Relaxed surfaces of UMnO4 (Imma)

Miller indices refer to the conventional cell with roughly a = 6.7 Å, b = 7.0 Å, c = 6.8 Å. A slab's termination, or an adsorbate's site, needn't be the most stable one. Unless it was free, the lattice is the bulk crystal's, which may come from another functional.

A (001) slab with OH added as an adsorbate (1 H, 6 Mn, 25 O and 6 U atoms, net moment 29 μB), relaxed in r2SCAN+U with the first 12 atoms held:
38
Lattice="6.6494 0 0 0 7.0084 0 0 0 24.7118" pbc="T T F"
O 6.643 3.506 6.475
O 6.643 7.005 6.475
O 1.993 1.752 7.616
O 4.644 1.753 7.616
O 1.994 5.256 7.623
O 4.643 5.257 7.623
U 6.643 1.753 7.654
U 6.643 5.257 7.66
Mn 3.319 0.002 7.769
Mn 3.319 3.504 7.769
O 6.644 0.004 8.993
O 6.643 3.503 8.993
O 3.325 0.004 9.831
O 3.325 3.503 9.851
Mn 6.647 0.002 11.071
O 1.385 1.754 11.088
U 3.321 1.752 11.133
O 5.257 1.756 11.101
Mn 6.648 3.505 11.071
O 1.386 5.256 11.082
U 3.321 5.259 11.127
O 5.257 5.256 11.095
O 3.311 7.007 12.377
O 3.308 3.508 12.476
O 0.011 0 13.137
O 0.014 3.507 13.14
Mn 3.312 0.001 14.429
O 1.99 1.758 14.449
O 4.644 1.758 14.41
O 4.644 5.253 14.412
U 6.647 1.754 14.459
Mn 3.353 3.505 14.465
O 1.989 5.254 14.455
U 6.647 5.256 14.462
O 6.62 0.002 15.642
O 6.575 3.503 15.647
O 3.391 3.504 16.259
H 4.308 3.5 16.568

A (001) slab with O added as an adsorbate (6 Mn, 25 O and 6 U atoms, net moment 30 μB), relaxed in r2SCAN+U with the first 12 atoms held:
37
Lattice="6.6494 0 0 0 7.0084 0 0 0 24.7118" pbc="T T F"
O 6.643 3.506 6.475
O 6.643 7.005 6.475
O 1.993 1.752 7.616
O 4.644 1.753 7.616
O 1.994 5.256 7.623
O 4.643 5.257 7.623
U 6.643 1.753 7.654
U 6.643 5.257 7.66
Mn 3.319 0.002 7.769
Mn 3.319 3.504 7.769
O 6.644 0.004 8.993
O 6.643 3.503 8.993
O 3.321 0.005 9.82
O 3.321 3.501 9.816
Mn 6.644 0.001 11.123
O 1.375 1.746 11.113
O 5.265 1.747 11.115
U 3.32 1.753 11.104
Mn 6.645 3.505 11.119
O 1.375 5.264 11.102
U 3.32 5.258 11.093
O 5.265 5.264 11.106
O 3.315 3.51 12.357
O 3.317 7.005 12.378
O 6.647 3.509 13.237
O 6.646 7.006 13.305
Mn 3.314 0 14.42
Mn 3.314 3.506 14.403
O 1.992 1.803 14.523
O 4.641 1.804 14.499
O 1.992 5.211 14.526
O 4.641 5.204 14.514
U 6.64 1.768 14.584
U 6.64 5.243 14.59
O 6.635 3.504 15.768
O 0.7 0.017 15.96
O 5.917 7.004 15.954

A (001) slab with O added as an adsorbate (6 Mn, 25 O and 6 U atoms, net moment 24 μB), relaxed in r2SCAN+U with the first 12 atoms held:
37
Lattice="6.6494 0 0 0 7.0084 0 0 0 24.7118" pbc="T T F"
O 6.643 3.506 6.475
O 6.643 7.005 6.475
O 1.993 1.752 7.616
O 4.644 1.753 7.616
O 1.994 5.256 7.623
O 4.643 5.257 7.623
U 6.643 1.753 7.654
U 6.643 5.257 7.66
Mn 3.319 0.002 7.769
Mn 3.319 3.504 7.769
O 6.644 0.004 8.993
O 6.643 3.503 8.993
O 3.323 0.046 9.782
O 3.318 3.451 9.814
O 1.307 1.616 11.011
O 5.308 1.668 11.021
Mn 6.648 3.539 10.995
O 1.302 5.376 11.025
O 5.375 5.429 11.021
Mn 6.648 6.988 10.994
U 3.311 1.732 11.074
U 3.333 5.282 11.088
O 3.32 0.06 12.347
O 3.317 3.452 12.436
O 6.648 0.017 12.895
O 6.648 3.492 13.015
U 6.643 1.768 14.328
O 1.994 5.237 14.335
U 6.646 5.244 14.283
O 4.656 5.25 14.298
Mn 3.32 0 14.367
O 1.979 1.758 14.362
O 4.65 1.772 14.385
Mn 3.319 3.493 14.39
O 6.642 6.996 15.446
O 6.642 3.52 15.491
O 3.323 3.531 16.106

A (001) slab with O added as an adsorbate (6 Mn, 25 O and 6 U atoms, net moment 28 μB), relaxed in r2SCAN+U with the first 12 atoms held:
37
Lattice="6.6494 0 0 0 7.0084 0 0 0 24.7118" pbc="T T F"
O 6.643 3.506 6.475
O 6.643 7.005 6.475
O 1.993 1.752 7.616
O 4.644 1.753 7.616
O 1.994 5.256 7.623
O 4.643 5.257 7.623
U 6.643 1.753 7.654
U 6.643 5.257 7.66
Mn 3.319 0.002 7.769
Mn 3.319 3.504 7.769
O 6.644 0.004 8.993
O 6.643 3.503 8.993
O 3.319 0.004 9.83
O 3.32 3.502 9.851
Mn 6.644 0.001 11.073
O 1.385 1.754 11.098
U 3.322 1.752 11.132
O 5.257 1.753 11.092
Mn 6.644 3.505 11.073
O 1.382 5.257 11.085
U 3.317 5.259 11.125
O 5.254 5.257 11.092
O 3.319 7.006 12.375
O 3.319 3.508 12.474
O 6.645 0 13.145
O 6.645 3.507 13.141
Mn 3.319 0 14.427
O 4.65 1.748 14.416
O 1.988 5.263 14.422
O 2.009 1.77 14.458
U 6.645 1.757 14.466
Mn 3.32 3.505 14.469
O 4.63 5.24 14.46
U 6.643 5.254 14.469
O 6.643 0.002 15.645
O 6.643 3.503 15.635
O 3.321 3.503 16.184

A (001) slab with O2H added as an adsorbate (1 H, 6 Mn, 26 O and 6 U atoms, net moment 29 μB), relaxed in r2SCAN+U with the first 12 atoms held:
39
Lattice="6.6494 0 0 0 7.0084 0 0 0 24.7118" pbc="T T F"
O 6.643 3.506 6.475
O 6.643 7.005 6.475
O 1.993 1.752 7.616
O 4.644 1.753 7.616
O 1.994 5.256 7.623
O 4.643 5.257 7.623
U 6.643 1.753 7.654
U 6.643 5.257 7.66
Mn 3.319 0.002 7.769
Mn 3.319 3.504 7.769
O 6.644 0.004 8.993
O 6.643 3.503 8.993
O 3.303 0.002 9.842
O 3.305 3.502 9.83
Mn 6.634 0 11.08
O 1.373 1.749 11.117
O 5.252 1.747 11.086
U 3.313 1.751 11.128
Mn 6.631 3.504 11.074
O 1.373 5.256 11.11
U 3.313 5.257 11.122
O 5.252 5.263 11.082
O 3.35 3.506 12.38
O 3.341 7.006 12.446
O 6.606 0 13.172
O 6.596 3.5 13.152
O 2.003 1.762 14.395
Mn 3.338 3.495 14.429
O 1.978 5.218 14.385
Mn 3.326 0.023 14.484
O 4.653 1.746 14.538
U 0.004 1.755 14.467
U 0.008 5.248 14.486
O 4.672 5.259 14.541
O 0.131 0.016 15.701
O 0.051 3.486 15.66
O 3.249 6.82 16.377
H 1.53 0.359 16.825
O 2.435 0.693 17.045

A (001) slab with O2H added as an adsorbate (1 H, 6 Mn, 26 O and 6 U atoms, net moment 29 μB), relaxed in r2SCAN+U with the first 12 atoms held:
39
Lattice="6.6494 0 0 0 7.0084 0 0 0 24.7118" pbc="T T F"
O 6.643 3.506 6.475
O 6.643 7.005 6.475
O 1.993 1.752 7.616
O 4.644 1.753 7.616
O 1.994 5.256 7.623
O 4.643 5.257 7.623
U 6.643 1.753 7.654
U 6.643 5.257 7.66
Mn 3.319 0.002 7.769
Mn 3.319 3.504 7.769
O 6.644 0.004 8.993
O 6.643 3.503 8.993
O 3.311 3.508 9.843
O 3.311 7.007 9.831
Mn 6.639 0.002 11.075
O 1.38 1.754 11.105
U 3.32 1.753 11.121
O 5.258 1.757 11.082
Mn 6.641 3.503 11.08
O 1.379 5.255 11.112
U 3.319 5.256 11.13
O 5.258 5.253 11.091
O 3.351 0.003 12.379
O 3.346 3.5 12.448
O 6.613 0.006 13.153
O 6.619 3.502 13.169
O 1.996 1.722 14.402
O 2.008 5.261 14.394
Mn 3.345 7.003 14.43
U 0.016 1.746 14.489
O 4.676 1.754 14.533
Mn 3.328 3.514 14.479
U 0.012 5.259 14.465
O 4.663 5.252 14.521
O 0.125 3.512 15.694
O 0.055 6.987 15.661
O 3.285 3.334 16.371
H 1.574 3.859 16.881
O 2.475 4.224 17.041

A (001) slab (6 Mn, 24 O and 6 U atoms, net moment 30 μB), relaxed in r2SCAN+U with the first 12 atoms held:
36
Lattice="6.6494 0 0 0 7.0084 0 0 0 24.7118" pbc="T T F"
O 6.643 3.506 6.475
O 6.643 7.005 6.475
O 1.993 1.752 7.616
O 4.644 1.753 7.616
O 1.994 5.256 7.623
O 4.643 5.257 7.623
U 6.643 1.753 7.654
U 6.643 5.257 7.66
Mn 3.319 0.002 7.769
Mn 3.319 3.504 7.769
O 6.644 0.004 8.993
O 6.643 3.503 8.993
O 3.321 0.002 9.821
O 3.321 3.503 9.821
Mn 6.647 0.001 11.103
O 1.381 1.754 11.106
U 3.322 1.753 11.105
O 5.263 1.752 11.105
Mn 6.647 3.505 11.103
O 1.381 5.258 11.101
U 3.322 5.257 11.1
O 5.263 5.256 11.101
O 3.324 3.507 12.384
O 3.324 7.007 12.384
O 6.649 0 13.213
O 0 3.505 13.213
Mn 3.328 -0.001 14.436
Mn 3.328 3.504 14.436
U 0.002 1.752 14.548
U 0.002 5.256 14.55
O 2.002 1.751 14.583
O 4.652 1.752 14.588
O 2.001 5.256 14.586
O 4.652 5.256 14.59
O 0.004 0 15.731
O 0.004 3.502 15.731
